Relaxed crystal structures

SnSb2Se3S (Immm), relaxed in r2SCAN+rVV10:
{"group": "Immm", "cell": {"a": 5.732, "b": 5.776, "c": 11.011}, "sites": [["Sn", "2a", 0, 0, 0], ["Sb", "4j", 0.5, 0, 0.2429], ["Se", "2d", 0.5, 0, 0.5], ["Se", "4i", 0, 0, 0.2644], ["S", "2b", 0, 0.5, 0.5]]}

SnSb2Se3S (R3m), relaxed in r2SCAN+rVV10:
{"group": "R3m", "cell": {"a": 4.046, "c": 38.956}, "sites": [["Sn", "3a", 0, 0, 0], ["S", "3a", 0, 0, 0.7094], ["Sb", "3a", 0, 0, 0.4214], ["Se", "3a", 0, 0, 0.1272], ["Se", "3a", 0, 0, 0.287], ["Sb", "3a", 0, 0, 0.5717], ["Se", "3a", 0, 0, 0.8659]]}

SnSb2Se3S (Pnma), relaxed in r2SCAN+rVV10:
{"group": "Pnma", "cell": {"a": 16.166, "b": 3.982, "c": 11.89}, "sites": [["Sb", "4c", 0.5976, 0.25, 0.0322], ["Sb", "4c", 0.6666, 0.75, 0.3271], ["Sn", "4c", 0.4482, 0.25, 0.3604], ["Se", "4c", 0.6596, 0.75, 0.9086], ["Se", "4c", 0.7214, 0.25, 0.172], ["Se", "4c", 0.5259, 0.75, 0.2187], ["S", "4c", 0.5926, 0.25, 0.4603]]}

SnSb2Se3S (Pnma), relaxed in r2SCAN+rVV10:
{"group": "Pnma", "cell": {"a": 11.866, "b": 4.097, "c": 14.743}, "sites": [["Sb", "4c", 0.0729, 0.25, 0.3899], ["Sb", "4c", 0.111, 0.25, 0.9182], ["Sn", "4c", 0.2416, 0.25, 0.663], ["Se", "4c", 0.3289, 0.25, 0.017], ["S", "4c", 0.2537, 0.25, 0.2992], ["Se", "4c", 0.0468, 0.25, 0.0953], ["Se", "4c", 0.0161, 0.25, 0.7155]]}

SnSb2Se3S (Pnma), relaxed in r2SCAN+rVV10:
{"group": "Pnma", "cell": {"a": 16.168, "b": 4.023, "c": 11.712}, "sites": [["Sb", "4c", 0.6016, 0.25, 0.0234], ["Sn", "4c", 0.6907, 0.75, 0.3001], ["Sb", "4c", 0.4623, 0.25, 0.3599], ["Se", "4c", 0.6581, 0.75, 0.896], ["S", "4c", 0.7234, 0.25, 0.1482], ["Se", "4c", 0.5301, 0.75, 0.2193], ["Se", "4c", 0.5995, 0.25, 0.4772]]}

SnSb2Se3S (P21/m), relaxed in r2SCAN+rVV10:
{"group": "P2_1/m", "cell": {"a": 32.23, "b": 3.992, "c": 11.837, "beta": 95.3}, "sites": [["Sb", "2e", 0.1485, 0.25, 0.0953], ["Se", "2e", 0.1757, 0.75, 0.9745], ["S", "2e", 0.2089, 0.25, 0.2362], ["Sn", "2e", 0.1908, 0.75, 0.3796], ["S", "2e", 0.1143, 0.75, 0.2776], ["Sn", "2e", 0.0797, 0.25, 0.3863], ["S", "2e", 0.1441, 0.25, 0.5338], ["Sn", "2e", 0.1266, 0.75, 0.6744], ["S", "2e", 0.0489, 0.75, 0.5737], ["Sn", "2e", 0.011, 0.25, 0.6736], ["Se", "2e", 0.0786, 0.25, 0.8348], ["Sb", "2e", 0.0538, 0.75, 0.9806], ["Se", "2e", 0.9801, 0.75, 0.8728], ["Sb", "2e", 0.3265, 0.25, 0.2835], ["Sb", "2e", 0.3682, 0.75, 0.0046], ["Se", "2e", 0.3621, 0.75, 0.4079], ["Se", "2e", 0.3926, 0.25, 0.1649], ["Se", "2e", 0.294, 0.75, 0.0734], ["Sb", "2e", 0.3034, 0.75, 0.6233], ["Sb", "2e", 0.2607, 0.25, 0.9024], ["Se", "2e", 0.2678, 0.25, 0.499], ["Se", "2e", 0.2369, 0.75, 0.7408], ["Se", "2e", 0.3349, 0.25, 0.8333], ["Sb", "2e", 0.5119, 0.25, 0.1758], ["Sb", "2e", 0.5537, 0.75, 0.4754], ["Se", "2e", 0.5473, 0.75, 0.0689], ["Se", "2e", 0.578, 0.25, 0.3274], ["Se", "2e", 0.4796, 0.75, 0.3692]]}

SnSb2Se3S (P21/m), relaxed in r2SCAN+rVV10:
{"group": "P2_1/m", "cell": {"a": 8.687, "b": 3.989, "c": 11.801, "beta": 110.45}, "sites": [["Sb", "2e", 0.206, 0.25, 0.5611], ["Sn", "2e", 0.3745, 0.75, 0.8838], ["Sb", "2e", 0.92, 0.25, 0.8382], ["Se", "2e", 0.332, 0.75, 0.4754], ["S", "2e", 0.442, 0.25, 0.7566], ["Se", "2e", 0.0554, 0.75, 0.7323], ["Se", "2e", 0.1925, 0.25, 0.0257]]}

SnSb2Se3S (Pm), relaxed in r2SCAN+rVV10:
{"group": "Pm", "cell": {"a": 32.246, "b": 3.99, "c": 11.812, "beta": 95.03}, "sites": [["Sb", "1a", 0.1485, 0, 0.0953], ["Se", "1b", 0.1751, 0.5, 0.9715], ["S", "1a", 0.2098, 0, 0.2328], ["Sn", "1b", 0.1919, 0.5, 0.3775], ["S", "1b", 0.1158, 0.5, 0.2755], ["Sn", "1a", 0.0809, 0, 0.3858], ["S", "1a", 0.1452, 0, 0.5305], ["Sn", "1b", 0.1284, 0.5, 0.6741], ["S", "1b", 0.0517, 0.5, 0.5711], ["Sn", "1a", 0.0158, 0, 0.6748], ["S", "1a", 0.0793, 0, 0.8244], ["Sn", "1b", 0.0623, 0.5, 0.964], ["S", "1b", 0.9863, 0.5, 0.8662], ["Sn", "1a", 0.9515, 0, 0.9728], ["S", "1a", 0.0149, 0, 0.1219], ["Sn", "1b", 0.9962, 0.5, 0.2611], ["S", "1b", 0.921, 0.5, 0.159], ["Sn", "1a", 0.8812, 0, 0.2562], ["Se", "1a", 0.9511, 0, 0.4229], ["Sb", "1b", 0.9237, 0.5, 0.5639], ["Se", "1b", 0.8497, 0.5, 0.4579], ["Sb", "1a", 0.8156, 0, 0.6045], ["Se", "1a", 0.8892, 0, 0.7163], ["Se", "1b", 0.7919, 0.5, 0.7582], ["Sb", "1b", 0.8582, 0.5, 0.9027], ["Se", "1a", 0.8265, 0, 0.0203], ["Sb", "1a", 0.3272, 0, 0.2824], ["Sb", "1b", 0.3688, 0.5, 0.0034], ["Se", "1b", 0.3629, 0.5, 0.4071], ["Se", "1a", 0.3935, 0, 0.1638], ["Se", "1b", 0.2949, 0.5, 0.0744], ["Sb", "1b", 0.3045, 0.5, 0.6218], ["Sb", "1a", 0.2613, 0, 0.9024], ["Se", "1a", 0.2684, 0, 0.4988], ["Se", "1b", 0.2381, 0.5, 0.741], ["Se", "1a", 0.3356, 0, 0.8331], ["Sb", "1a", 0.5126, 0, 0.1721], ["Sb", "1b", 0.5543, 0.5, 0.4709], ["Se", "1b", 0.5481, 0.5, 0.0642], ["Se", "1a", 0.579, 0, 0.3224], ["Se", "1b", 0.4805, 0.5, 0.3646], ["Sb", "1b", 0.6742, 0.5, 0.7107], ["Sb", "1a", 0.6325, 0, 0.9907], ["Se", "1a", 0.6384, 0, 0.5873], ["Se", "1b", 0.6082, 0.5, 0.8313], ["Se", "1a", 0.7067, 0, 0.921], ["Sb", "1a", 0.6976, 0, 0.3685], ["Sb", "1b", 0.7402, 0.5, 0.0919], ["Se", "1b", 0.7327, 0.5, 0.4952], ["Se", "1a", 0.7644, 0, 0.2528], ["Se", "1b", 0.6664, 0.5, 0.1636], ["Sb", "1b", 0.489, 0.5, 0.8212], ["Sb", "1a", 0.4469, 0, 0.5213], ["Se", "1a", 0.4534, 0, 0.9282], ["Se", "1b", 0.4228, 0.5, 0.6698], ["Se", "1a", 0.5212, 0, 0.6263]]}

SnSb2Se3S (Pmc21), relaxed in r2SCAN+rVV10:
{"group": "Pmc2_1", "cell": {"a": 3.994, "b": 11.832, "c": 16.113}, "sites": [["Sb", "2a", 0, 0.78, 0.6016], ["Se", "2b", 0.5, 0.6505, 0.6559], ["S", "2a", 0, 0.9027, 0.724], ["Sn", "2b", 0.5, 0.0511, 0.6877], ["S", "2b", 0.5, 0.9671, 0.5366], ["Sn", "2a", 0, 0.078, 0.4586], ["Se", "2a", 0, 0.2261, 0.5965], ["Sb", "2b", 0.5, 0.3728, 0.5408], ["Se", "2b", 0.5, 0.2826, 0.3931], ["Sb", "2a", 0, 0.4354, 0.3237], ["Se", "2a", 0, 0.531, 0.4695], ["Se", "2b", 0.5, 0.5945, 0.2748], ["Sb", "2b", 0.5, 0.7228, 0.4059], ["Se", "2a", 0, 0.8502, 0.3464]]}

SnSb2Se3S (Pnma), relaxed in r2SCAN+rVV10:
{"group": "Pnma", "cell": {"a": 15.548, "b": 3.977, "c": 12.509}, "sites": [["Sn", "4c", 0.3164, 0.25, 0.2821], ["Sb", "4c", 0.0981, 0.25, 0.0702], ["Sb", "4c", 0.1191, 0.75, 0.4401], ["S", "4c", 0.2006, 0.75, 0.2666], ["Se", "4c", 0.523, 0.25, 0.1355], ["Se", "4c", 0.2852, 0.25, 0.4948], ["Se", "4c", 0.4685, 0.75, 0.3786]]}

CaSb2Se3S (Pnma), no spin, relaxed in r2SCAN+rVV10:
{"group": "Pnma", "cell": {"a": 11.593, "b": 4.067, "c": 16.654}, "sites": [["Ca", "4c", 0.3184, 0.25, 0.3261], ["Sb", "4c", 0.1544, 0.25, 0.037], ["Sb", "4c", 0.0402, 0.75, 0.3822], ["S", "4c", 0.1729, 0.75, 0.2716], ["Se", "4c", 0.4036, 0.25, 0.1621], ["Se", "4c", 0.2059, 0.25, 0.4838], ["Se", "4c", 0.4692, 0.75, 0.4059]]}

SnSb2Se3S (P21/m), relaxed in r2SCAN+rVV10:
{"group": "P2_1/m", "cell": {"a": 19.994, "b": 3.992, "c": 23.644, "beta": 126.16}, "sites": [["Sb", "2e", 0.0972, 0.25, 0.065], ["Se", "2e", 0.1541, 0.75, 0.0295], ["S", "2e", 0.2199, 0.25, 0.1872], ["Sn", "2e", 0.1845, 0.75, 0.244], ["S", "2e", 0.0343, 0.75, 0.1266], ["Sn", "2e", 0.9578, 0.25, 0.1453], ["Se", "2e", 0.0941, 0.25, 0.2864], ["Sb", "2e", 0.0377, 0.75, 0.3324], ["Se", "2e", 0.8907, 0.75, 0.2127], ["Sb", "2e", 0.8203, 0.25, 0.2539], ["Se", "2e", 0.9662, 0.25, 0.3743], ["Se", "2e", 0.771, 0.75, 0.309], ["Sb", "2e", 0.9008, 0.75, 0.439], ["Se", "2e", 0.845, 0.25, 0.4759], ["Sb", "2e", 0.5974, 0.25, 0.5347], ["Se", "2e", 0.657, 0.75, 0.627], ["S", "2e", 0.7189, 0.25, 0.5329], ["Sn", "2e", 0.6842, 0.75, 0.4417], ["S", "2e", 0.5327, 0.75, 0.4077], ["Sn", "2e", 0.4553, 0.25, 0.3138], ["Se", "2e", 0.5923, 0.25, 0.3077], ["Sb", "2e", 0.5369, 0.75, 0.2068], ["Se", "2e", 0.3891, 0.75, 0.178], ["Sb", "2e", 0.3204, 0.25, 0.0675], ["Se", "2e", 0.4654, 0.25, 0.0919], ["Se", "2e", 0.2706, 0.75, 0.9624], ["Sb", "2e", 0.4019, 0.75, 0.9648], ["Se", "2e", 0.3473, 0.25, 0.8718]]}

SnSb2Se3S (Pmc21), relaxed in r2SCAN+rVV10:
{"group": "Pmc2_1", "cell": {"a": 3.986, "b": 11.66, "c": 16.372}, "sites": [["Sn", "2a", 0, 0.0603, 0], ["Sn", "2b", 0.5, 0.0802, 0.2255], ["Sb", "2a", 0, 0.2804, 0.779], ["Sb", "2a", 0, 0.3823, 0.1538], ["Sb", "2b", 0.5, 0.2251, 0.5877], ["Sb", "2b", 0.5, 0.437, 0.3642], ["Se", "2a", 0, 0.2824, 0.2962], ["Se", "2a", 0, 0.3584, 0.5363], ["Se", "2a", 0, 0.4018, 0.9115], ["Se", "2b", 0.5, 0.1004, 0.457], ["Se", "2b", 0.5, 0.1485, 0.8354], ["Se", "2b", 0.5, 0.2386, 0.0933], ["S", "2a", 0, 0.0301, 0.6473], ["S", "2b", 0.5, 0.4708, 0.7281]]}
